Relaxed structures: P6322 Ni3N(10-11) on P21/c As2Se3(010)

4 cells of Ni3N(10-11) on 2 of As2Se3(010), with [01-1-1] along [100]; the film is strained by +3.1% and −4.4% in the plane and +1.1% along its normal. The learned potential PET-MAD placed the film on the substrate, for up to three pairs of terminations. DFT then relaxed up to 6 Å on each side of the interface, with the rest of the substrate held and the rest of the film rigid, and the same atoms of each slab alone.

The interface (40 As, 32 N, 96 Ni and 60 Se atoms), relaxed in r2SCAN+rVV10:
228
Lattice="-8.6126 0 0 -4.197 -12.1222 0 0 0 50.4" pbc="T T F"
Se -6.19 -1.753 7.515
Se -1.883 -1.753 7.515
Se -10.43 -7.161 7.671
Se -6.124 -7.161 7.671
As -4.65 -0.072 8.364
As -0.344 -0.072 8.364
As -8.87 -8.825 8.507
As -4.563 -8.825 8.507
Se -8.172 -4.483 8.564
Se -3.866 -4.483 8.564
Se -10.278 -10.549 9.504
Se -5.971 -10.549 9.504
As -6.758 -2.776 9.598
As -2.452 -2.776 9.598
As -6.758 -6.098 9.717
As -2.452 -6.098 9.717
Se -8.332 -1.118 10.422
Se -4.026 -1.118 10.422
Se -8.287 -7.797 10.599
Se -3.981 -7.797 10.599
Se -8.686 -4.201 12.499
Se -4.38 -4.201 12.499
Se -8.632 -10.938 12.784
Se -4.326 -10.938 12.784
As -10.194 -5.927 13.347
As -5.888 -5.927 13.347
As -10.201 -9.264 13.565
As -5.895 -9.264 13.565
Se -6.698 -1.472 13.611
Se -2.392 -1.472 13.611
Se -8.796 -7.533 14.572
Se -4.49 -7.533 14.572
As -8.103 -3.203 14.618
As -3.797 -3.203 14.618
As -12.293 -11.988 14.836
As -7.986 -11.988 14.836
Se -6.534 -4.877 15.399
Se -2.227 -4.877 15.399
Se -10.785 -10.262 15.684
Se -6.478 -10.262 15.684
Se -6.331 -1.86 17.49
Se -2.025 -1.86 17.49
Se -10.582 -7.246 17.775
Se -6.276 -7.246 17.775
As -4.823 -0.134 18.338
As -0.517 -0.134 18.338
As -9.013 -8.92 18.556
As -4.707 -8.92 18.556
Se -8.32 -4.589 18.602
Se -4.013 -4.589 18.602
Se -10.418 -10.65 19.563
Se -6.112 -10.65 19.563
As -6.914 -2.859 19.609
As -2.608 -2.859 19.609
As -6.922 -6.195 19.828
As -2.615 -6.195 19.828
Se -8.484 -1.185 20.39
Se -4.177 -1.185 20.39
Se -8.43 -7.921 20.675
Se -4.123 -7.921 20.675
Se -8.686 -4.201 22.481
Se -4.38 -4.201 22.481
Se -8.632 -10.938 22.766
Se -4.326 -10.938 22.766
As -10.194 -5.927 23.329
As -5.888 -5.927 23.329
As -10.201 -9.264 23.547
As -5.895 -9.264 23.547
Se -6.698 -1.472 23.593
Se -2.392 -1.472 23.593
Se -8.796 -7.533 24.554
Se -4.49 -7.533 24.554
As -8.103 -3.203 24.6
As -3.797 -3.203 24.6
As -12.293 -11.988 24.818
As -7.986 -11.988 24.818
Se -6.534 -4.877 25.381
Se -2.227 -4.877 25.381
Se -10.785 -10.262 25.666
Se -6.478 -10.262 25.666
Se -6.136 -1.903 27.369
Se -1.93 -1.972 27.66
Se -10.558 -7.17 27.761
Se -5.906 -7.16 27.87
As -8.954 -8.902 28.231
As -0.544 -0.271 28.228
As -4.607 -0.183 28.2
As -4.638 -9.119 28.394
Se -8.24 -4.623 28.673
Se -10.271 -10.645 29.29
As -6.676 -2.948 29.48
Se -5.994 -10.703 29.724
Se -3.845 -4.636 29.771
As -10.816 -6.404 30.044
As -6.824 -6.203 29.984
Se -8.11 -8.142 30.445
Se -8.054 -1.185 30.406
Se -4.332 -1.129 30.451
Se -3.846 -8.177 30.568
As -2.396 -2.813 30.626
Ni -9.088 -2.754 31.961
Ni -5.919 -5.787 32.087
Ni -7.961 -11.948 32.199
Ni -11.222 -8.974 32.247
Ni -3.732 -4.321 32.197
Ni -5.806 -10.515 32.383
Ni -9.087 -7.541 32.514
Ni -6.96 -1.452 32.594
N -4.292 -6.121 32.7
N -7.494 -3.262 32.664
N -2.108 -0.164 32.715
N -9.595 -9.348 32.772
Ni -4.795 -7.964 32.77
Ni -8.057 -4.992 32.846
Ni -2.637 -2.006 32.881
Ni -10.086 -11.109 32.988
N -6.334 -8.919 33.138
N -9.603 -5.887 33.139
N -11.678 -11.942 33.222
N -4.266 -2.85 33.204
Ni -2.663 -6.578 33.294
Ni -7.956 -9.727 33.408
Ni -5.884 -3.631 33.385
Ni -0.525 -0.599 33.43
Ni -1.606 -4.271 33.83
Ni -3.706 -10.376 33.91
Ni -6.937 -7.322 33.858
Ni -4.833 -1.263 33.928
Ni -6.925 -11.89 34.404
Ni -10.19 -8.872 34.442
Ni -4.862 -5.83 34.392
Ni -8.129 -2.843 34.372
Ni -5.93 -9.5 34.832
Ni -9.211 -6.493 34.834
Ni -3.839 -3.486 34.849
Ni -7.106 -0.439 34.916
Ni -3.791 -8.103 35.267
Ni -7.045 -5.093 35.308
Ni -1.692 -2.064 35.332
Ni -9.124 -11.158 35.359
N -4.314 -9.898 35.592
N -7.574 -6.885 35.57
N -2.207 -3.863 35.572
N -5.465 -0.835 35.617
Ni -8.057 -8.691 35.839
Ni -2.709 -5.669 35.823
Ni -5.969 -2.654 35.831
Ni -4.807 -11.717 35.854
N -9.683 -9.524 36.087
N -4.333 -6.498 36.059
N -7.599 -3.473 36.054
N -2.234 -0.432 36.072
Ni -5.969 -7.319 36.334
Ni -9.225 -4.31 36.328
Ni -11.326 -10.346 36.352
Ni -3.861 -1.275 36.361
Ni -7.026 -10.928 36.801
Ni -10.298 -7.895 36.797
Ni -4.932 -4.876 36.796
Ni -8.198 -1.859 36.796
Ni -4.932 -9.496 37.29
Ni -8.189 -6.465 37.29
Ni -2.833 -3.435 37.29
Ni -6.091 -0.404 37.29
Ni -9.293 -10.134 37.779
Ni -3.937 -7.103 37.779
Ni -7.194 -4.073 37.779
Ni -1.839 -1.042 37.779
Ni -12.486 -11.758 38.225
Ni -7.131 -8.728 38.225
Ni -10.388 -5.697 38.225
Ni -5.032 -2.667 38.225
N -7.649 -10.527 38.497
N -10.906 -7.496 38.497
N -5.55 -4.465 38.497
N -8.807 -1.435 38.497
Ni -11.399 -9.3 38.765
Ni -6.044 -6.27 38.765
Ni -9.301 -3.239 38.765
Ni -3.945 -0.209 38.765
N -4.439 -10.111 38.956
N -7.696 -7.081 38.956
N -2.341 -4.05 38.956
N -5.598 -1.02 38.956
Ni -6.049 -10.979 39.27
Ni -9.306 -7.948 39.27
Ni -3.951 -4.918 39.27
Ni -7.208 -1.887 39.27
Ni -10.396 -11.526 39.71
Ni -5.04 -8.496 39.71
Ni -8.297 -5.465 39.71
Ni -2.942 -2.434 39.71
Ni -8.251 -10.125 40.194
Ni -2.896 -7.094 40.194
Ni -6.153 -4.064 40.194
Ni -0.797 -1.033 40.194
Ni -3.991 -10.709 40.621
Ni -7.248 -7.678 40.621
Ni -1.892 -4.648 40.621
Ni -5.149 -1.617 40.621
Ni -10.435 -9.297 41.248
Ni -5.079 -6.267 41.248
Ni -8.336 -3.236 41.248
Ni -2.981 -0.206 41.248
N -10.987 -11.123 41.484
N -5.631 -8.092 41.484
N -8.888 -5.061 41.484
N -3.533 -2.031 41.484
Ni -6.061 -9.924 41.767
Ni -9.318 -6.894 41.767
Ni -3.962 -3.863 41.767
Ni -7.219 -0.832 41.767
N -7.712 -10.696 41.94
N -10.969 -7.665 41.94
N -5.614 -4.635 41.94
N -8.871 -1.604 41.94
Ni -9.342 -11.473 42.125
Ni -3.986 -8.443 42.125
Ni -7.243 -5.412 42.125
Ni -1.888 -2.381 42.125
Ni -5.062 -12.109 42.392
Ni -8.319 -9.078 42.392
Ni -2.964 -6.048 42.392
Ni -6.221 -3.017 42.392
Ni -11.926 -10.615 42.897
Ni -6.571 -7.584 42.897
Ni -9.828 -4.554 42.897
Ni -4.472 -1.523 42.897

The strained slab of P6322 Ni3N(10-11) alone (32 N and 96 Ni atoms), relaxed in r2SCAN+rVV10:
128
Lattice="-8.6126 0 0 -4.197 -12.1222 0 0 0 24" pbc="T T F"
Ni -8.017 -11.93 6.674
Ni -11.274 -8.9 6.674
Ni -5.919 -5.869 6.674
Ni -9.176 -2.838 6.674
Ni -5.806 -10.559 6.968
N -9.614 -9.29 7.033
Ni -9.063 -7.528 6.968
N -4.259 -6.259 7.033
Ni -3.708 -4.498 6.968
N -7.516 -3.228 7.033
Ni -6.965 -1.467 6.968
N -2.16 -0.198 7.033
Ni -10.118 -11.058 7.337
Ni -4.762 -8.028 7.337
Ni -8.019 -4.997 7.336
Ni -2.664 -1.967 7.337
N -11.688 -11.95 7.526
N -6.332 -8.92 7.526
N -9.589 -5.89 7.526
N -4.234 -2.859 7.526
Ni -7.99 -9.689 7.699
Ni -2.634 -6.658 7.699
Ni -5.891 -3.628 7.699
Ni -0.536 -0.598 7.699
Ni -3.718 -10.375 8.288
Ni -6.975 -7.344 8.288
Ni -1.62 -4.314 8.288
Ni -4.877 -1.283 8.288
Ni -6.914 -11.899 8.822
Ni -10.171 -8.868 8.822
Ni -4.816 -5.838 8.822
Ni -8.073 -2.807 8.822
Ni -5.948 -9.502 9.27
Ni -9.205 -6.471 9.27
Ni -3.849 -3.441 9.27
Ni -7.106 -0.41 9.27
Ni -9.114 -11.152 9.72
Ni -3.759 -8.122 9.72
Ni -7.016 -5.091 9.72
Ni -1.66 -2.061 9.72
N -4.315 -9.911 9.991
N -7.572 -6.881 9.991
N -2.217 -3.85 9.991
N -5.474 -0.82 9.991
Ni -4.792 -11.729 10.23
Ni -8.049 -8.698 10.23
Ni -2.693 -5.667 10.23
Ni -5.95 -2.637 10.23
N -9.672 -9.531 10.463
N -4.317 -6.5 10.463
N -7.574 -3.47 10.463
N -2.218 -0.439 10.463
Ni -11.311 -10.35 10.732
Ni -5.956 -7.32 10.732
Ni -9.213 -4.289 10.732
Ni -3.857 -1.259 10.732
Ni -7.014 -10.936 11.205
Ni -10.271 -7.906 11.205
Ni -4.915 -4.875 11.205
Ni -8.172 -1.845 11.205
Ni -4.915 -9.49 11.691
Ni -8.172 -6.46 11.691
Ni -2.816 -3.429 11.691
Ni -6.073 -0.399 11.691
Ni -9.275 -10.128 12.179
Ni -3.92 -7.098 12.179
Ni -7.177 -4.067 12.179
Ni -1.821 -1.037 12.179
Ni -12.469 -11.753 12.626
Ni -7.114 -8.722 12.626
Ni -10.37 -5.692 12.626
Ni -5.015 -2.661 12.626
N -7.631 -10.521 12.897
N -10.888 -7.491 12.897
N -5.533 -4.46 12.897
N -8.79 -1.429 12.897
Ni -11.382 -9.295 13.166
Ni -6.027 -6.264 13.166
Ni -9.284 -3.234 13.166
Ni -3.928 -0.203 13.166
N -4.422 -10.106 13.356
N -7.679 -7.075 13.356
N -2.323 -4.045 13.356
N -5.58 -1.014 13.356
Ni -6.032 -10.973 13.671
Ni -9.289 -7.943 13.671
Ni -3.933 -4.912 13.671
Ni -7.19 -1.882 13.671
Ni -10.378 -11.521 14.11
Ni -5.023 -8.49 14.11
Ni -8.28 -5.46 14.11
Ni -2.924 -2.429 14.11
Ni -8.234 -10.12 14.595
Ni -2.878 -7.089 14.595
Ni -6.135 -4.058 14.595
Ni -0.78 -1.028 14.595
Ni -3.973 -10.703 15.021
Ni -7.23 -7.673 15.021
Ni -1.875 -4.642 15.021
Ni -5.132 -1.612 15.021
Ni -10.417 -9.292 15.648
Ni -5.062 -6.261 15.648
Ni -8.319 -3.231 15.648
Ni -2.963 -0.2 15.648
N -10.969 -11.117 15.885
N -5.614 -8.087 15.885
N -8.871 -5.056 15.885
N -3.515 -2.026 15.885
Ni -6.043 -9.919 16.168
Ni -9.3 -6.888 16.168
Ni -3.945 -3.858 16.168
Ni -7.202 -0.827 16.168
N -7.695 -10.691 16.34
N -10.952 -7.66 16.34
N -5.596 -4.629 16.34
N -8.853 -1.599 16.34
Ni -9.324 -11.468 16.525
Ni -3.969 -8.437 16.525
Ni -7.226 -5.407 16.525
Ni -1.87 -2.376 16.525
Ni -5.045 -12.103 16.793
Ni -8.302 -9.073 16.793
Ni -2.946 -6.042 16.793
Ni -6.204 -3.012 16.793
Ni -11.909 -10.61 17.298
Ni -6.553 -7.579 17.298
Ni -9.81 -4.548 17.298
Ni -4.455 -1.518 17.298
